Relaxed structures from a DFT study of the aqueous equilibrium [Zn(NH3)3(H2O)3]²⁺ + NH3 ⇌ [Zn(NH3)4]²⁺ + 3 H2O

They can include metastable forms and fragments. Learned potentials proposed many of the starting structures.

A dissolved species (12 H, 4 N and 1 Zn atoms, charge +2, singlet), relaxed in B3LYP-D4 in a continuum of water:
17
pbc="F F F"
Zn -0.001 0.002 -0.002
N 1.438 -0.942 1.115
H 2.176 -1.345 0.531
H 1.05 -1.709 1.672
H 1.896 -0.304 1.772
N 0.842 1.578 -1.007
H 0.159 2.073 -1.588
H 1.243 2.271 -0.368
H 1.598 1.278 -1.629
N -1.483 0.691 1.237
H -1.951 -0.071 1.737
H -2.21 1.197 0.723
H -1.122 1.333 1.949
N -0.797 -1.326 -1.346
H -1.228 -2.131 -0.882
H -0.089 -1.699 -1.986
H -1.523 -0.898 -1.928

A dissolved species (12 H, 4 N and 1 Zn atoms, charge +2, singlet), relaxed in B3LYP-D4 in a continuum of water:
17
pbc="F F F"
Zn -0.003 -0.005 0
N 1.393 -1.374 0.619
H 0.987 -2.096 1.222
H 1.83 -1.859 -0.169
H 2.149 -0.936 1.153
N -1.408 -0.937 -1.167
H -2.141 -0.291 -1.476
H -1.877 -1.7 -0.671
H -0.998 -1.343 -2.013
N 0.924 1.468 -1.085
H 1.61 1.982 -0.525
H 1.426 1.095 -1.896
H 0.258 2.159 -1.443
N -0.91 0.84 1.633
H -1.43 0.152 2.186
H -1.577 1.57 1.368
H -0.232 1.275 2.265

A dissolved species with 12 outer waters (36 H, 4 N, 12 O and 1 Zn atoms, charge +2, singlet), relaxed in B3LYP-D4 in a continuum of water:
53
pbc="F F F"
Zn 1.37 -0.247 -0.028
N 2.818 -0.935 1.233
H 3.615 -1.37 0.764
H 2.418 -1.627 1.881
H 3.172 -0.14 1.784
N 2.024 1.439 -0.982
H 1.457 2.249 -0.698
H 2.999 1.657 -0.766
H 1.943 1.364 -2.004
N -0.243 0.224 1.148
H -0.68 -0.602 1.562
H -0.968 0.709 0.614
H 0.027 0.851 1.911
N 0.747 -1.657 -1.362
H 0.312 -2.44 -0.856
H 1.495 -2.038 -1.944
H 0.045 -1.242 -1.988
O -0.995 -1.664 4.023
H -1.632 -1.775 3.27
H -0.884 -0.707 4.124
O -1.018 0.231 -2.905
H -0.22 0.607 -3.34
H -1.659 0.038 -3.626
O 0.857 2.759 2.448
H 0.674 3.468 3.083
H 0.513 3.084 1.58
O -2.929 -0.316 -4.838
H -2.805 0.175 -5.665
H -2.94 -1.248 -5.111
O 1.128 -2.881 2.793
H 0.42 -2.426 3.318
H 1.456 -3.593 3.363
O -0.056 3.399 -0.051
H -0.273 4.31 -0.3
H -0.81 2.845 -0.369
O -0.428 -3.561 0.626
H 0.186 -3.424 1.391
H -0.543 -4.52 0.555
O -3.686 -0.283 0.201
H -3.127 0.438 -0.169
H -4.403 0.171 0.668
O -2.547 -2.212 1.85
H -2.906 -1.509 1.26
H -1.879 -2.702 1.319
O 1.373 1.2 -3.942
H 1.341 2.025 -4.452
H 1.825 0.567 -4.523
O -2.071 1.714 -0.948
H -1.684 1.204 -1.716
H -2.736 2.301 -1.339
O 3.397 1.697 2.58
H 3.998 2.265 2.076
H 2.512 2.128 2.498

A dissolved species with 12 outer waters (38 H, 4 N, 13 O and 1 Zn atoms, charge +2, singlet), relaxed in B3LYP-D4 in a continuum of water:
56
pbc="F F F"
Zn -0.508 0.051 0.151
N -0.749 -1.53 -1.124
H -0.106 -2.281 -0.844
H -1.697 -1.91 -1.115
H -0.537 -1.289 -2.095
N -1.041 -0.525 2.05
H -2.064 -0.576 2.102
H -0.661 -1.419 2.363
H -0.738 0.194 2.717
N 1.423 0.674 0.068
H 1.857 0.644 0.998
H 1.498 1.636 -0.28
H 1.987 0.075 -0.547
N -1.893 1.519 -0.199
H -2.793 1.211 0.187
H -1.627 2.385 0.283
H -2.033 1.745 -1.185
O 0.021 1.891 -3.153
H -0.875 1.487 -3.18
H 0.629 1.135 -3.32
O -0.335 3.715 1.204
H 0.177 3.682 0.357
H -0.446 4.655 1.409
O 2.215 0.383 2.959
H 1.472 1.003 3.169
H 2.966 0.675 3.496
O 1.884 -2.344 2.576
H 1.143 -2.634 3.154
H 1.97 -1.374 2.727
O -2.386 0.482 -3.481
H -2.831 0.11 -2.705
H -1.893 -0.277 -3.881
O 2.781 -1.477 -1.581
H 2.347 -2.168 -1.016
H 3.707 -1.746 -1.67
O 0.06 2.012 3.315
H 0.035 2.547 4.123
H -0.041 2.654 2.569
O 1.45 -3.182 0.05
H 1.605 -2.873 0.985
H 1.717 -4.113 0.034
O 0.993 3.42 -1.153
H 0.584 2.899 -1.895
H 1.459 4.159 -1.57
O -0.785 -1.411 -4.663
H 0.106 -1.125 -4.347
H -0.866 -2.339 -4.396
O -4.018 0.098 1.5
H -4.463 0.645 2.166
H -4.714 -0.489 1.169
O -0.234 -3.222 4.181
H -0.99 -3.573 3.684
H -0.614 -2.524 4.737
O 1.571 -0.357 -3.724
H 2.257 -0.22 -4.395
H 2.024 -0.805 -2.964

A dissolved species (13 H, 3 N, 2 O and 1 Zn atoms, charge +2, singlet), relaxed in B3LYP-D4 in a continuum of water:
19
pbc="F F F"
Zn -0.003 0.026 0.03
N 0.077 1.647 1.273
H 1.011 1.778 1.673
H -0.576 1.572 2.057
H -0.154 2.513 0.779
N -0.939 0.163 -1.786
H -1.182 -0.759 -2.159
H -1.811 0.695 -1.725
H -0.357 0.623 -2.492
N 0.875 -1.736 0.585
H 0.282 -2.289 1.21
H 1.761 -1.582 1.075
H 1.086 -2.328 -0.223
O 1.992 0.666 -0.842
O -1.999 -0.551 0.923
H -2.388 -1.349 0.53
H 1.982 1.557 -1.228
H -1.966 -0.735 1.876
H 2.308 0.09 -1.557

A dissolved species (11 H, 3 N, 1 O and 1 Zn atoms, charge +2, singlet), relaxed in B3LYP-D4 in a continuum of water:
16
pbc="F F F"
Zn -0.039 -0.03 0.003
N -1.917 0.555 -0.492
H -2 1.575 -0.546
H -2.612 0.237 0.19
H -2.204 0.185 -1.403
N 0.27 -2.035 -0.02
H -0.212 -2.509 0.75
H 1.263 -2.272 0.062
H -0.067 -2.464 -0.888
N 0.741 0.909 1.625
H 0.28 0.627 2.495
H 1.739 0.705 1.739
H 0.652 1.927 1.559
O 1.076 0.609 -1.631
H 0.997 1.552 -1.85
H 2.031 0.43 -1.591

A dissolved species (15 H, 3 N, 3 O and 1 Zn atoms, charge +2, singlet), relaxed in B3LYP-D4 in a continuum of water:
22
pbc="F F F"
Zn 0.01 -0.016 -0.005
N 1.502 -0.434 1.442
H 1.683 -1.437 1.533
H 2.398 0.005 1.215
H 1.239 -0.099 2.372
N 1.209 -0.049 -1.751
H 2.103 -0.521 -1.596
H 0.753 -0.534 -2.528
H 1.429 0.894 -2.083
N -0.873 -1.935 -0.154
H -0.363 -2.549 -0.795
H -1.836 -1.889 -0.496
H -0.905 -2.419 0.748
O 0.437 2.174 0.333
O -1.62 0.911 -1.262
O -1.509 0.444 1.6
H 1.38 2.401 0.365
H 0.073 2.714 -0.387
H -1.772 0.467 -2.112
H -2.476 0.877 -0.806
H -1.603 -0.248 2.274
H -1.26 1.243 2.092

A dissolved species (15 H, 3 N, 3 O and 1 Zn atoms, charge +2, singlet), relaxed in B3LYP-D4 in a continuum of water:
22
pbc="F F F"
Zn 0.014 0.11 -0.045
N -1.141 1.46 1.064
H -0.931 2.43 0.816
H -0.981 1.374 2.071
H -2.144 1.33 0.911
N 0.836 -1.629 -0.884
H 1.358 -2.18 -0.198
H 0.119 -2.245 -1.274
H 1.487 -1.418 -1.645
N 1.179 1.544 -1.099
H 1.613 2.221 -0.465
H 0.611 2.083 -1.757
H 1.937 1.124 -1.642
O 1.501 0.066 1.641
O -1.321 -1.47 1.113
O -1.592 0.134 -1.62
H 1.26 -0.565 2.339
H 2.394 -0.198 1.367
H -1.684 -1.208 1.974
H -0.941 -2.349 1.265
H -2.297 -0.505 -1.427
H -1.276 -0.107 -2.506

A dissolved species (11 H, 3 N, 1 O and 1 Zn atoms, charge +2, singlet), relaxed in B3LYP-D4 in a continuum of water:
16
pbc="F F F"
Zn 0.012 0.029 -0.037
N -1.352 0.701 -1.38
H -2.238 0.19 -1.318
H -1.57 1.693 -1.238
H -1.021 0.605 -2.345
N 1.772 1.038 -0.019
H 1.632 2.051 0.04
H 2.326 0.864 -0.864
H 2.357 0.771 0.779
N 0.22 -1.99 0.015
H 0.822 -2.291 0.787
H 0.635 -2.359 -0.846
H -0.68 -2.465 0.136
O -0.835 0.576 1.781
H -1.745 0.269 1.934
H -0.336 0.319 2.574

A dissolved species (13 H, 3 N, 2 O and 1 Zn atoms, charge +2, singlet), relaxed in B3LYP-D4 in a continuum of water:
19
pbc="F F F"
Zn 0.072 0.011 0.058
N -0.09 1.804 1.044
H -0.077 2.594 0.393
H -0.965 1.874 1.571
H 0.673 1.959 1.709
N 2.129 -0.379 0.333
H 2.431 -1.24 -0.131
H 2.362 -0.483 1.325
H 2.72 0.374 -0.03
N -0.732 -1.725 0.805
H -0.941 -2.394 0.059
H -1.61 -1.558 1.304
H -0.102 -2.2 1.458
O 0.374 0.166 -2.018
O -2.126 0.468 -0.611
H -0.417 0.051 -2.569
H 1.06 -0.396 -2.416
H -2.532 -0.215 -1.168
H -2.229 1.29 -1.116

A dissolved species with 12 outer waters (37 H, 3 N, 14 O and 1 Zn atoms, charge +2, singlet), relaxed in B3LYP-D4 in a continuum of water:
55
pbc="F F F"
Zn -0.586 0.49 -0.489
N -0.839 2.248 0.545
H -0.539 2.136 1.519
H -1.817 2.548 0.558
H -0.293 3.018 0.151
N -1.38 0.3 -2.365
H -1.574 -0.69 -2.569
H -2.263 0.808 -2.459
H -0.754 0.647 -3.095
N 0.338 -1.15 0.316
H -0.293 -1.708 0.894
H 1.132 -0.885 0.903
H 0.697 -1.768 -0.421
O 1.369 1.246 -1.186
O -2.578 -0.146 0.41
H -2.794 -1.081 0.179
H 1.25 2.015 -1.795
H -2.399 -0.166 1.382
H 1.897 0.552 -1.668
O 2.584 1.102 1.275
H 2.18 1.321 0.402
H 3.196 1.844 1.493
O -1.708 -2.686 -2.459
H -2.147 -3.29 -3.076
H -2.142 -2.833 -1.583
O -1.666 -3.061 2.421
H -1.623 -2.122 2.72
H -0.77 -3.414 2.533
O -2.878 -2.845 0.003
H -2.409 -3.041 0.855
H -3.751 -3.259 0.075
O -4.04 1.916 -0.704
H -4.946 1.915 -0.363
H -3.602 1.152 -0.264
O 2.821 -0.773 -2.2
H 2.179 -1.515 -2.26
H 3.303 -0.933 -1.354
O 0.984 -2.842 -2.157
H 0.006 -2.858 -2.313
H 1.26 -3.767 -2.084
O -1.731 -0.363 2.999
H -0.883 0.148 3.052
H -2.261 -0.08 3.759
O 4.328 3.11 1.996
H 3.89 3.963 2.145
H 4.997 3.298 1.318
O 4.034 -1.027 0.293
H 3.534 -0.299 0.74
H 3.764 -1.837 0.751
O 0.534 1.13 3.068
H 1.307 1.082 2.448
H 0.908 1.31 3.943
O 0.824 3.34 -2.853
H -0.059 3.685 -2.642
H 1.409 4.111 -2.786

A dissolved species with 12 outer waters (39 H, 3 N, 15 O and 1 Zn atoms, charge +2, singlet), relaxed in B3LYP-D4 in a continuum of water:
58
pbc="F F F"
Zn -0.415 -0.73 0.53
N 0.896 -1.903 1.741
H 0.367 -2.478 2.4
H 1.495 -2.538 1.207
H 1.522 -1.316 2.296
N 0.843 -0.612 -1.184
H 1.825 -0.794 -0.942
H 0.581 -1.292 -1.901
H 0.809 0.303 -1.636
N -1.639 -2.314 -0.233
H -1.14 -3.202 -0.317
H -1.97 -2.064 -1.17
H -2.467 -2.493 0.339
O 0.599 1.155 1.304
O -1.773 0.746 -0.548
O -1.735 -0.571 2.262
H 1.567 0.991 1.467
H 0.549 1.835 0.595
H -2.03 0.312 -1.402
H -2.612 1.076 -0.145
H -2.698 -0.655 2.053
H -1.63 0.271 2.756
O 3.216 0.645 1.675
H 3.423 -0.094 1.043
H 3.439 0.304 2.554
O 3.639 -1.253 -0.193
H 4.486 -1.171 -0.687
H 3.559 -2.199 0.061
O 1.085 2.271 -3.353
H 0.723 2.485 -2.457
H 2.032 2.122 -3.214
O -3.035 3.506 2.321
H -3.619 3.753 3.054
H -2.303 2.986 2.736
O -0.201 0.112 -4.448
H 0.447 -0.606 -4.522
H 0.296 0.865 -4.039
O -2.262 -0.619 -2.829
H -1.526 -0.364 -3.445
H -3.08 -0.433 -3.314
O 3.345 -3.943 0.466
H 2.615 -4.404 0.025
H 3.258 -4.185 1.402
O -4.396 -0.742 1.632
H -4.42 0.145 1.2
H -4.536 -1.377 0.914
O -0.013 2.739 -0.883
H -0.398 3.618 -0.745
H -0.771 2.096 -0.841
O 6.041 -0.998 -1.568
H 5.925 -0.884 -2.525
H 6.544 -0.215 -1.292
O -4.068 1.748 0.558
H -3.764 2.434 1.212
H -4.674 2.2 -0.048
O -1.036 1.914 3.293
H -0.606 2.063 4.149
H -0.309 1.753 2.636

A dissolved species (12 H, 4 N and 1 Zn atoms, charge +2, singlet), relaxed in B3LYP-D4 in a continuum of water:
17
pbc="F F F"
Zn 0 -0.001 0.001
N -0.638 -0.667 -1.83
H -0.172 -0.18 -2.601
H -1.645 -0.53 -1.961
H -0.458 -1.667 -1.961
N 2.023 -0.294 0.167
H 2.388 0.035 1.066
H 2.544 0.203 -0.562
H 2.278 -1.283 0.09
N -0.417 1.999 0.182
H -0.098 2.379 1.078
H -1.422 2.189 0.121
H 0.034 2.554 -0.551
N -0.968 -1.038 1.482
H -1.984 -0.924 1.431
H -0.683 -0.732 2.417
H -0.782 -2.044 1.432

A dissolved species (14 H, 4 N, 1 O and 1 Zn atoms, charge +2, singlet), relaxed in B3LYP-D4 in a continuum of water:
20
pbc="F F F"
Zn 0.013 0.008 0.015
N -0.354 -1.603 -1.278
H -0.648 -2.447 -0.778
H 0.467 -1.859 -1.833
H -1.101 -1.384 -1.944
N 1.392 0.964 -1.304
H 0.979 1.2 -2.211
H 1.77 1.833 -0.918
H 2.193 0.357 -1.498
N 1.454 -0.316 1.509
H 1.233 -1.124 2.098
H 1.524 0.49 2.137
H 2.392 -0.473 1.131
N -1.618 -0.453 1.315
H -1.695 0.2 2.099
H -2.523 -0.448 0.838
H -1.508 -1.386 1.722
O -1.053 1.955 -0.156
H -2.01 1.983 0.001
H -0.908 2.504 -0.944

A dissolved species (16 H, 4 N, 2 O and 1 Zn atoms, charge +2, singlet), relaxed in B3LYP-D4 in a continuum of water:
23
pbc="F F F"
Zn 0.077 -0.116 -0.057
N -0.686 1.132 -1.568
H 0.027 1.755 -1.957
H -1.064 0.595 -2.352
H -1.444 1.728 -1.228
N 2.149 0.299 -0.352
H 2.436 1.16 0.12
H 2.75 -0.447 0.01
H 2.388 0.412 -1.34
N 0.218 -0.875 1.896
H 1.152 -0.758 2.299
H -0.436 -0.419 2.536
H 0.008 -1.876 1.929
N -0.014 -1.957 -1.123
H -0.977 -2.218 -1.352
H 0.498 -1.919 -2.008
H 0.381 -2.737 -0.592
O -2.298 -0.459 0.447
O -0.143 1.989 1.232
H -2.61 0.212 1.073
H 0.002 2.803 0.726
H -2.885 -0.364 -0.319
H 0.47 2.06 1.98

A dissolved species with 12 outer waters (36 H, 4 N, 12 O and 1 Zn atoms, charge +2, singlet), relaxed in B3LYP-D4 in a continuum of water:
53
pbc="F F F"
Zn -0.624 -0.365 0.796
N -1.012 -0.829 -1.158
H -0.184 -0.7 -1.746
H -1.756 -0.256 -1.563
H -1.298 -1.811 -1.249
N 1.405 -0.303 0.997
H 1.728 -0.242 1.965
H 1.783 0.503 0.489
H 1.817 -1.144 0.578
N -1.545 1.397 1.281
H -0.954 2.208 1.082
H -1.787 1.448 2.273
H -2.413 1.531 0.756
N -1.356 -1.831 2.025
H -2.335 -2.059 1.834
H -1.295 -1.585 3.016
H -0.806 -2.689 1.882
O -0.693 2.813 -1.749
H -1.386 2.147 -1.628
H -0.844 3.485 -1.033
O -0.791 4.66 0.245
H -0.044 4.283 0.77
H -1.579 4.598 0.828
O 2.331 -0.374 -2.392
H 2.334 -1.113 -1.748
H 2.12 0.436 -1.873
O 1.777 1.986 -0.999
H 0.875 2.255 -1.322
H 2.393 2.602 -1.423
O 0.456 -3.962 1.027
H 1.158 -3.548 0.471
H 0.798 -4.834 1.274
O -3.063 4.507 1.888
H -3.726 3.903 1.517
H -2.829 4.109 2.742
O 2.17 -2.735 -0.784
H 1.664 -3.129 -1.549
H 3.042 -3.158 -0.803
O 0.606 -1.326 -4.274
H -0.229 -0.836 -4.242
H 1.198 -0.872 -3.621
O 0.632 1.836 3.68
H 0.371 0.91 3.559
H 1.363 1.8 4.316
O -1.478 -3.83 -0.945
H -2.077 -4.59 -0.974
H -0.872 -3.993 -0.183
O 0.618 -3.676 -2.78
H -0.209 -3.75 -2.253
H 0.505 -2.877 -3.347
O 1.356 3.394 1.461
H 1.112 2.784 2.192
H 1.572 2.823 0.694

A dissolved species with 12 outer waters (40 H, 4 N, 14 O and 1 Zn atoms, charge +2, singlet), relaxed in B3LYP-D4 in a continuum of water:
59
pbc="F F F"
Zn 0.245 -1.339 0.416
N -0.61 0.422 -0.154
H -0.188 1.224 0.314
H -0.49 0.552 -1.165
H -1.61 0.455 0.045
N 2.201 -1.281 -0.186
H 2.437 -1.948 -0.93
H 2.414 -0.337 -0.531
H 2.843 -1.46 0.589
N 0.212 -1.522 2.449
H 1.056 -1.083 2.842
H -0.593 -1.036 2.853
H 0.181 -2.49 2.776
N -0.766 -2.827 -0.561
H -1.776 -2.669 -0.538
H -0.479 -2.852 -1.549
H -0.602 -3.757 -0.17
O -3.178 -1.3 1.594
O 0.496 1.998 2.89
H -2.714 -0.572 2.056
H 0.666 2.508 2.066
H -3.55 -0.87 0.794
H 1.243 1.362 2.973
O 0.888 3.408 0.514
H 1.269 4.287 0.66
H 0 3.565 0.09
O 0.48 -2.521 -3.278
H 1.395 -2.814 -3.053
H 0.268 -2.945 -4.123
O -1.951 0.905 2.89
H -2.305 1.072 3.776
H -1.029 1.288 2.894
O 4.339 1.01 1.267
H 4.893 0.291 0.927
H 3.766 1.273 0.505
O 2.602 1.688 -0.75
H 1.969 2.336 -0.352
H 2.996 2.143 -1.509
O -4.148 0.101 -0.636
H -5.093 0.037 -0.842
H -3.672 -0.13 -1.476
O 2.972 -3.248 -2.407
H 3.081 -4.193 -2.216
H 3.73 -3.017 -2.966
O -0.193 0.105 -3.096
H 0.151 -0.815 -3.224
H 0.058 0.595 -3.892
O -3.326 2.288 0.879
H -3.658 1.556 0.311
H -2.857 1.833 1.616
O -1.55 3.72 -0.597
H -1.551 3.313 -1.476
H -2.201 3.184 -0.067
O 2.575 0.172 3.167
H 3.257 0.441 2.498
H 3.006 0.271 4.029
O -2.854 -0.564 -2.919
H -1.909 -0.283 -2.994
H -2.834 -1.528 -3.023
